Relaxed structures from a DFT study of Sb on Sn's site in free-standing monolayer 1T-SnS2

They can include metastable forms and reference structures, such as a clean host or a free molecule. Learned potentials proposed many of the starting structures, and made any amorphous part.

A slab (S72SbSn35, net moment 1 μB), relaxed in HSE06:
108
Lattice="21.9573 0 0 -10.9787 19.0156 0 0 0 19" pbc="T T F"
S 1.872 1.08 8.028
S 20.085 1.081 8.029
S 10.979 16.855 8.029
S 5.495 1.055 8.05
S 9.152 1.055 8.053
S 12.807 1.055 8.053
S 16.464 1.055 8.052
S 0 4.229 8.053
S 3.662 4.23 8.051
S 7.321 4.226 8.05
S 10.979 4.224 8.051
S 14.637 4.226 8.05
S 18.296 4.23 8.051
S -1.827 7.399 8.056
S 1.828 7.399 8.056
S 5.49 7.397 8.053
S 9.149 7.395 8.051
S 12.809 7.395 8.051
S 16.468 7.397 8.053
S -3.658 10.565 8.058
S 0 10.566 8.06
S 3.659 10.565 8.058
S 7.317 10.562 8.053
S 10.979 10.562 8.051
S 14.64 10.563 8.053
S -5.484 13.733 8.056
S -1.828 13.732 8.06
S 1.829 13.732 8.06
S 5.485 13.733 8.056
S 9.146 13.729 8.051
S 12.812 13.729 8.051
S -7.315 16.9 8.054
S -3.656 16.899 8.056
S 0.001 16.901 8.058
S 3.657 16.899 8.056
S 7.316 16.9 8.055
Sb 0.001 -0.002 9.496
Sn 3.673 -0.001 9.501
Sn 7.324 -0.001 9.504
Sn 10.979 -0.001 9.506
Sn 14.634 -0.001 9.504
Sn 18.286 0 9.503
Sn -1.835 3.179 9.503
Sn 1.835 3.18 9.5
Sn 5.492 3.17 9.5
Sn 9.15 3.169 9.502
Sn 12.808 3.169 9.502
Sn 16.465 3.171 9.5
Sn -3.661 6.342 9.504
Sn 0.001 6.342 9.506
Sn 3.662 6.342 9.504
Sn 7.32 6.338 9.502
Sn 10.979 6.338 9.5
Sn 14.638 6.338 9.502
Sn -5.489 9.507 9.505
Sn -1.829 9.508 9.509
Sn 1.83 9.508 9.509
Sn 5.489 9.507 9.506
Sn 9.149 9.507 9.502
Sn 12.809 9.507 9.502
Sn -7.316 12.673 9.504
Sn -3.658 12.676 9.509
Sn 0.001 12.677 9.512
Sn 3.659 12.676 9.509
Sn 7.317 12.673 9.504
Sn 10.979 12.673 9.5
Sn -9.142 15.834 9.501
Sn -5.485 15.844 9.506
Sn -1.828 15.845 9.509
Sn 1.829 15.845 9.509
Sn 5.486 15.844 9.506
Sn 9.142 15.836 9.503
S 3.661 2.113 10.948
S 18.297 2.113 10.95
S 10.979 14.788 10.949
S 7.32 2.116 10.953
S 10.979 2.114 10.953
S 14.638 2.116 10.953
S 0.001 2.161 10.971
S -1.832 5.285 10.955
S 1.833 5.285 10.954
S 5.493 5.281 10.952
S 9.15 5.282 10.951
S 12.808 5.282 10.951
S 16.465 5.281 10.953
S -3.661 8.452 10.957
S 0 8.452 10.959
S 3.662 8.452 10.957
S 7.32 8.45 10.953
S 10.979 8.45 10.951
S 14.638 8.45 10.953
S -5.489 11.618 10.957
S -1.83 11.62 10.961
S 1.831 11.62 10.961
S 5.49 11.618 10.957
S 9.151 11.618 10.953
S 12.807 11.618 10.953
S -7.317 14.786 10.955
S -3.658 14.789 10.959
S 0 14.79 10.961
S 3.659 14.789 10.96
S 7.317 14.785 10.956
S -9.107 17.935 10.97
S 9.108 17.935 10.972
S -5.485 17.959 10.955
S -1.828 17.96 10.957
S 1.829 17.96 10.957
S 5.485 17.959 10.955

A slab (S72SbSn35, charge -1), relaxed in HSE06:
108
Lattice="21.9573 0 0 -10.9787 19.0156 0 0 0 19" pbc="T T F"
S 1.959 1.13 8.009
S 9.153 1.058 8.031
S 12.799 1.058 8.023
S 16.45 1.056 8.036
S 20.003 1.13 7.999
S 0.002 4.242 8.033
S 7.318 4.225 8.042
S 10.976 4.225 8.031
S 14.637 4.227 8.03
S 18.291 4.243 8.041
S -1.827 7.406 8.023
S 1.829 7.405 8.026
S 5.493 7.398 8.033
S 9.147 7.394 8.033
S 12.808 7.396 8.029
S 16.465 7.401 8.027
S -3.658 10.565 8.021
S 0 10.567 8.018
S 3.659 10.562 8.019
S 7.316 10.556 8.027
S 10.979 10.563 8.035
S 14.641 10.559 8.029
S -5.479 13.73 8.025
S -1.828 13.732 8.018
S 1.826 13.731 8.013
S 5.479 13.727 8.015
S 9.141 13.717 8.04
S 12.819 13.718 8.045
S 10.981 16.759 8.003
S -7.304 16.896 8.035
S -3.652 16.897 8.026
S -0.002 16.902 8.017
S 3.649 16.895 8.013
S 7.307 16.894 8.022
S 5.508 1.056 8.053
S 3.669 4.241 8.052
Sb 0.001 -0.001 9.505
Sn 3.66 -0.001 9.503
Sn 7.323 0 9.487
Sn 10.979 0 9.473
Sn 14.634 0 9.472
Sn 18.298 -0.001 9.488
Sn -1.829 3.169 9.494
Sn 1.828 3.169 9.502
Sn 5.485 3.167 9.504
Sn 9.147 3.169 9.487
Sn 12.81 3.169 9.479
Sn 16.473 3.167 9.488
Sn -3.661 6.342 9.479
Sn 0 6.334 9.477
Sn 3.661 6.342 9.487
Sn 7.318 6.337 9.488
Sn 10.979 6.338 9.48
Sn 14.64 6.337 9.48
Sn -5.489 9.508 9.475
Sn -1.829 9.506 9.469
Sn 1.829 9.506 9.469
Sn 5.489 9.508 9.476
Sn 9.149 9.509 9.483
Sn 12.808 9.509 9.482
Sn -7.317 12.674 9.483
Sn -3.66 12.678 9.47
Sn 0 12.677 9.465
Sn 3.66 12.678 9.463
Sn 7.317 12.674 9.475
Sn 10.979 12.682 9.493
Sn -9.148 15.847 9.498
Sn -5.493 15.848 9.479
Sn -1.831 15.846 9.469
Sn 1.831 15.847 9.461
Sn 5.493 15.848 9.464
Sn 9.148 15.847 9.491
S 7.336 2.12 10.945
S 10.981 2.113 10.929
S 14.624 2.12 10.931
S 18.276 2.123 10.948
S -1.844 5.307 10.93
S 1.841 5.309 10.936
S 5.504 5.292 10.945
S 9.155 5.285 10.933
S 12.805 5.284 10.928
S 16.453 5.289 10.934
S 10.979 8.446 10.93
S 14.637 8.45 10.928
S -3.663 8.461 10.924
S 0 8.46 10.923
S 3.663 8.464 10.928
S 7.32 8.453 10.932
S -5.482 11.612 10.926
S -1.828 11.621 10.918
S 1.83 11.623 10.915
S 5.482 11.615 10.921
S 9.147 11.605 10.935
S 12.808 11.604 10.938
S -7.304 14.765 10.933
S -3.652 14.785 10.924
S 0.002 14.789 10.915
S 3.654 14.787 10.913
S 7.301 14.766 10.922
S -5.46 17.956 10.937
S -1.816 17.956 10.927
S 1.821 17.956 10.918
S 5.46 17.957 10.92
S 3.679 2.124 10.962
S -0.002 2.274 11
S 10.976 14.767 10.952
S -9.013 17.879 11.001
S 9.007 17.878 10.992

A slab (S72SbSn35, charge +1), relaxed in rev-vdW-DF2:
108
Lattice="22.0974 0 0 -11.0487 19.1369 0 0 0 19" pbc="T T F"
S 1.802 1.043 8.034
S 20.304 1.043 8.023
S 5.513 1.065 8.019
S 9.2 1.063 8.016
S 12.89 1.065 8.004
S 16.585 1.067 7.996
S 0.002 4.239 8.045
S 3.677 4.242 8.022
S 7.362 4.25 8.014
S 18.424 4.246 8.011
S 11.046 4.252 8.007
S 14.733 4.254 8.003
S -1.838 7.433 8.034
S 1.839 7.43 8.033
S 5.519 7.434 8.014
S 9.206 7.438 8.003
S 12.891 7.441 8.004
S 16.578 7.44 8.017
S -3.682 10.631 8.025
S -0.002 10.625 8.024
S 3.68 10.626 8.012
S 7.365 10.63 7.997
S 11.051 10.63 7.994
S 14.734 10.634 8.011
S -5.529 13.829 8.026
S -1.847 13.822 8.022
S 1.84 13.821 8.009
S 5.529 13.825 8.001
S 9.215 13.831 7.987
S 12.889 13.832 8
S -7.376 17.022 8.037
S -3.693 17.016 8.029
S -0.005 17.012 8.013
S 3.688 17.015 8.005
S 7.381 17.022 8.013
S 11.054 17.065 8.018
Sb 0.001 -0.001 9.505
Sn 3.715 0 9.515
Sn 7.376 0 9.511
Sn 11.049 0 9.497
Sn 14.722 0 9.487
Sn 18.382 0.001 9.491
Sn -1.858 3.217 9.511
Sn 1.857 3.218 9.519
Sn 5.535 3.196 9.505
Sn 9.211 3.192 9.498
Sn 12.886 3.191 9.489
Sn 16.562 3.197 9.487
Sn -3.687 6.387 9.51
Sn 0 6.392 9.527
Sn 3.688 6.387 9.513
Sn 7.369 6.381 9.496
Sn 11.049 6.379 9.491
Sn 14.728 6.381 9.493
Sn -5.524 9.569 9.505
Sn -1.842 9.573 9.516
Sn 1.842 9.573 9.51
Sn 5.524 9.568 9.492
Sn 9.207 9.564 9.481
Sn 12.89 9.564 9.488
Sn 7.361 12.75 9.479
Sn 11.048 12.745 9.475
Sn -7.361 12.75 9.5
Sn -3.679 12.756 9.511
Sn 0 12.758 9.503
Sn 3.679 12.755 9.491
Sn -9.191 15.919 9.5
Sn -5.512 15.941 9.519
Sn -1.838 15.946 9.507
Sn 1.838 15.946 9.493
Sn 5.512 15.941 9.49
Sn 9.19 15.919 9.486
S -0.003 2.073 10.991
S 3.671 2.118 10.989
S 7.362 2.124 10.989
S 11.052 2.125 10.98
S 14.739 2.12 10.971
S 18.423 2.114 10.971
S -1.838 5.306 11.008
S 1.837 5.309 11.013
S 5.522 5.314 10.989
S 9.207 5.317 10.981
S 12.892 5.314 10.977
S 16.576 5.308 10.981
S -3.684 8.504 10.997
S 0.002 8.509 11.004
S 3.686 8.509 10.992
S 7.367 8.51 10.975
S 11.047 8.511 10.972
S 14.728 8.506 10.981
S -5.528 11.697 10.992
S -1.839 11.698 10.996
S 1.846 11.7 10.987
S 5.528 11.701 10.973
S 9.207 11.705 10.962
S 12.884 11.703 10.971
S -7.373 14.891 10.998
S -3.68 14.884 10.999
S 0.005 14.885 10.987
S 3.685 14.885 10.977
S 7.368 14.892 10.976
S 11.044 14.898 10.961
S -9.253 18.095 10.987
S -5.533 18.071 11.007
S -1.839 18.073 10.992
S 1.848 18.073 10.978
S 5.533 18.07 10.98
S 9.245 18.094 10.973

A slab (S72SbSn35, net moment 1 μB), relaxed in rev-vdW-DF2:
108
Lattice="22.0974 0 0 -11.0487 19.1369 0 0 0 19" pbc="T T F"
S 1.883 1.085 7.993
S 5.531 1.064 8.019
S 9.212 1.065 8.03
S 12.887 1.064 8.031
S 16.567 1.063 8.024
S 20.212 1.086 7.995
S -0.001 4.256 8.016
S 3.688 4.256 8.016
S 7.37 4.254 8.026
S 11.049 4.253 8.033
S 14.728 4.254 8.029
S 18.41 4.255 8.019
S -1.842 7.446 8.019
S 1.841 7.447 8.019
S 5.528 7.444 8.025
S 9.209 7.442 8.032
S 12.889 7.441 8.033
S 16.569 7.444 8.026
S -3.684 10.632 8.024
S 0 10.633 8.023
S 3.685 10.632 8.025
S 7.366 10.629 8.028
S 11.048 10.628 8.029
S 14.731 10.628 8.028
S -5.521 13.82 8.024
S -1.841 13.822 8.026
S 1.842 13.822 8.028
S 5.521 13.821 8.026
S 9.206 13.815 8.023
S 12.891 13.815 8.022
S -7.363 17.008 8.022
S -3.679 17.008 8.025
S 0.001 17.012 8.03
S 3.68 17.009 8.028
S 7.362 17.009 8.024
S 11.048 16.96 7.997
Sb 0 -0.002 9.498
Sn 3.697 0 9.501
Sn 7.371 0 9.511
Sn 11.049 0 9.517
Sn 14.727 0 9.514
Sn 18.401 0 9.506
Sn -1.848 3.201 9.5
Sn 1.848 3.202 9.497
Sn 5.528 3.192 9.506
Sn 9.208 3.19 9.517
Sn 12.889 3.19 9.518
Sn 16.569 3.192 9.51
Sn -3.685 6.383 9.506
Sn 0 6.383 9.501
Sn 3.685 6.383 9.505
Sn 7.367 6.379 9.514
Sn 11.048 6.379 9.519
Sn 14.731 6.379 9.516
Sn -5.524 9.568 9.511
Sn -1.841 9.569 9.506
Sn 1.842 9.569 9.507
Sn 5.524 9.568 9.511
Sn 9.207 9.567 9.516
Sn 12.89 9.567 9.516
Sn -7.363 12.754 9.51
Sn -3.682 12.757 9.509
Sn 0 12.758 9.51
Sn 3.682 12.757 9.511
Sn 7.363 12.754 9.512
Sn 11.048 12.754 9.511
Sn -9.2 15.934 9.504
Sn -5.521 15.946 9.507
Sn -1.84 15.947 9.512
Sn 1.841 15.947 9.514
Sn 5.52 15.945 9.511
Sn 9.199 15.935 9.505
S 3.682 2.127 10.984
S 7.364 2.129 10.996
S 11.048 2.126 11.003
S 14.733 2.129 10.999
S 18.415 2.128 10.988
S 0.001 2.172 11.002
S -1.841 5.318 10.988
S 1.842 5.317 10.987
S 5.524 5.315 10.993
S 9.205 5.316 11.001
S 12.891 5.316 11.003
S 16.573 5.315 10.996
S -3.682 8.506 10.993
S 0 8.505 10.99
S 3.682 8.506 10.993
S 7.364 8.505 10.999
S 11.048 8.506 11.002
S 14.733 8.506 11
S -5.523 11.693 10.996
S -1.842 11.694 10.994
S 1.842 11.693 10.995
S 5.523 11.693 10.997
S 9.209 11.694 10.998
S 12.889 11.694 10.998
S -7.364 14.883 10.993
S -3.683 14.883 10.995
S 0 14.883 10.998
S 3.683 14.883 10.998
S 7.365 14.883 10.995
S 11.049 14.885 10.989
S -9.168 18.052 11.005
S -5.524 18.074 10.993
S -1.841 18.073 10.999
S 1.84 18.073 11.001
S 5.524 18.073 10.996
S 9.171 18.053 11.007

A slab (S72SbSn35, charge -1), relaxed in rev-vdW-DF2:
108
Lattice="22.0974 0 0 -11.0487 19.1369 0 0 0 19" pbc="T T F"
S 1.959 1.132 7.976
S 5.539 1.066 8.027
S 9.215 1.068 8.025
S 12.881 1.068 8.022
S 16.559 1.066 8.021
S 20.14 1.132 7.972
S 0.001 4.268 8.011
S 3.692 4.265 8.03
S 7.37 4.255 8.035
S 11.048 4.253 8.036
S 14.728 4.256 8.032
S 18.407 4.266 8.026
S 5.532 7.447 8.029
S 9.207 7.442 8.038
S 12.891 7.442 8.037
S 16.566 7.448 8.027
S -1.838 7.454 8.012
S 1.839 7.453 8.013
S -3.684 10.63 8.014
S 0 10.632 8.01
S 3.685 10.629 8.013
S 7.365 10.621 8.025
S 11.049 10.626 8.033
S 14.733 10.621 8.026
S -5.513 13.818 8.01
S -1.841 13.82 8.007
S 1.84 13.82 8.006
S 5.513 13.817 8.006
S 9.202 13.807 8.023
S 12.897 13.807 8.024
S 11.05 16.876 7.971
S -7.353 17.004 8.008
S -3.675 17.003 8.009
S -0.001 17.013 8.009
S 3.674 17.002 8.004
S 7.354 17.004 8.003
Sb 0.001 0 9.499
Sn 3.683 0.001 9.503
Sn 7.368 0 9.505
Sn 11.049 0 9.503
Sn 14.73 0 9.499
Sn 18.416 0 9.497
Sn -1.841 3.189 9.502
Sn 1.841 3.189 9.505
Sn 5.521 3.187 9.519
Sn 9.206 3.189 9.52
Sn 12.892 3.189 9.517
Sn 16.578 3.187 9.514
Sn -3.683 6.38 9.506
Sn 0 6.374 9.495
Sn 3.684 6.381 9.509
Sn 7.364 6.378 9.522
Sn 11.049 6.379 9.523
Sn 14.734 6.378 9.519
Sn -5.524 9.569 9.507
Sn -1.841 9.566 9.494
Sn 1.842 9.566 9.495
Sn 5.525 9.569 9.507
Sn 9.208 9.571 9.519
Sn 12.89 9.571 9.519
Sn -7.365 12.757 9.504
Sn -3.684 12.759 9.493
Sn 0 12.758 9.49
Sn 3.685 12.759 9.49
Sn 7.365 12.757 9.502
Sn 11.049 12.763 9.514
Sn -9.207 15.948 9.501
Sn -1.843 15.949 9.491
Sn 1.844 15.949 9.488
Sn 9.208 15.948 9.498
Sn -5.528 15.95 9.492
Sn 5.529 15.95 9.486
S 3.694 2.132 10.999
S 7.375 2.134 11.001
S 11.05 2.123 10.998
S 14.724 2.133 10.997
S 18.403 2.132 10.995
S -0.001 2.257 11.029
S -1.847 5.327 10.983
S 1.847 5.328 10.985
S 5.536 5.319 11.004
S 9.209 5.316 11.005
S 12.89 5.315 11.003
S 16.562 5.317 11
S -3.684 8.514 10.987
S 0 8.51 10.98
S 3.684 8.516 10.989
S 7.365 8.507 11.001
S 11.049 8.505 11.004
S 14.734 8.506 11
S -5.517 11.69 10.986
S -1.841 11.696 10.976
S 1.843 11.696 10.975
S 5.517 11.691 10.984
S 9.21 11.685 10.999
S 12.887 11.685 10.999
S -7.358 14.874 10.981
S -3.679 14.883 10.977
S 0.001 14.886 10.973
S 3.681 14.884 10.973
S 7.358 14.875 10.977
S 11.048 14.872 10.994
S -9.094 18.008 11.027
S 9.092 18.007 11.024
S -5.511 18.072 10.982
S -1.832 18.07 10.984
S 1.834 18.07 10.981
S 5.512 18.072 10.975
